Relaxed structures: Cu2WS4 on HfNI

In the stack, the two sheets are strained by up to about 3% to share a cell.

The stack (Cu10Hf24I24N24S20W5), relaxed in r2SCAN+rVV10:
107
Lattice="7.5028 0 0 3.7514 19.1159 0 0 0 27.0108" pbc="T T F"
I 1.876 1.063 7.014
I 5.627 1.063 7.014
I 3.752 4.249 7.014
I 7.503 4.249 7.014
I 1.876 7.436 7.014
I 5.627 7.436 7.014
I 3.751 10.622 7.014
I 7.503 10.622 7.014
I 5.627 13.808 7.014
I 9.379 13.808 7.014
I 3.752 16.993 7.015
I 7.503 16.993 7.015
Hf 0 0.001 9.202
Hf 3.751 0.001 9.202
Hf 1.876 3.187 9.201
Hf 5.628 3.187 9.201
Hf 3.751 6.372 9.201
Hf 7.503 6.372 9.201
Hf 1.876 9.559 9.202
Hf 5.627 9.559 9.202
Hf 3.752 12.744 9.202
Hf 7.503 12.744 9.202
Hf 5.627 15.931 9.202
Hf 9.379 15.931 9.202
N 3.753 2.134 9.594
N 7.504 2.134 9.594
N 1.876 5.32 9.593
N 5.627 5.32 9.593
N 3.751 8.507 9.594
N 7.503 8.507 9.594
N 5.628 11.693 9.595
N 9.379 11.693 9.595
N 3.752 14.878 9.596
N 7.503 14.878 9.596
N 5.627 18.064 9.595
N 9.378 18.064 9.595
N 1.876 3.176 11.323
N 5.629 3.176 11.323
N 3.751 6.36 11.321
N 7.502 6.359 11.322
N 1.876 9.549 11.324
N 5.628 9.549 11.324
N 3.752 12.733 11.326
N 7.503 12.732 11.326
N 5.627 15.919 11.327
N 9.379 15.919 11.327
N 3.751 19.103 11.325
N 7.502 19.103 11.324
Hf 3.752 2.124 11.716
Hf 7.503 2.124 11.716
Hf 1.876 5.309 11.716
Hf 5.627 5.309 11.716
Hf 3.751 8.495 11.715
Hf 7.503 8.495 11.715
Hf 5.627 11.681 11.719
Hf 9.379 11.681 11.719
Hf 3.752 14.867 11.719
Hf 7.503 14.867 11.72
Hf 5.627 18.053 11.719
Hf 9.378 18.053 11.719
I 1.873 1.068 13.897
I 5.624 1.068 13.897
I 3.756 4.249 13.908
I 7.507 4.248 13.912
I 1.872 7.428 13.888
I 5.623 7.428 13.888
I 3.754 10.616 13.917
I 7.505 10.614 13.919
I 5.626 13.801 13.911
I 9.377 13.801 13.911
I 3.753 16.993 13.923
I 7.505 16.992 13.922
S 2.127 0.162 17.43
S 6.001 0.163 17.428
S 2.251 3.994 17.418
S 5.864 3.993 17.414
S 2.129 7.822 17.438
S 6.001 7.822 17.434
S 5.869 11.639 17.414
S 9.754 11.64 17.414
S 6.002 15.464 17.417
S 9.622 15.465 17.416
W 0.311 0.167 18.73
Cu 2.182 2.083 18.706
Cu 5.936 2.082 18.705
W 4.06 3.993 18.728
Cu 2.185 5.908 18.708
Cu 5.936 5.912 18.707
W 7.815 7.819 18.738
Cu 2.186 9.734 18.709
Cu 5.936 9.733 18.709
W 4.06 11.64 18.725
Cu 5.936 13.548 18.704
Cu 9.686 13.549 18.704
W 7.812 15.462 18.725
Cu 5.936 17.368 18.71
Cu 9.687 17.365 18.709
S 7.812 1.989 20.023
S 4.061 2.172 20.022
S 4.061 5.813 20.022
S 7.814 5.994 20.025
S 7.812 9.641 20.027
S 4.061 9.821 20.022
S 4.06 13.46 20.021
S 7.813 13.642 20.02
S 7.812 17.282 20.021
S 4.061 17.465 20.026
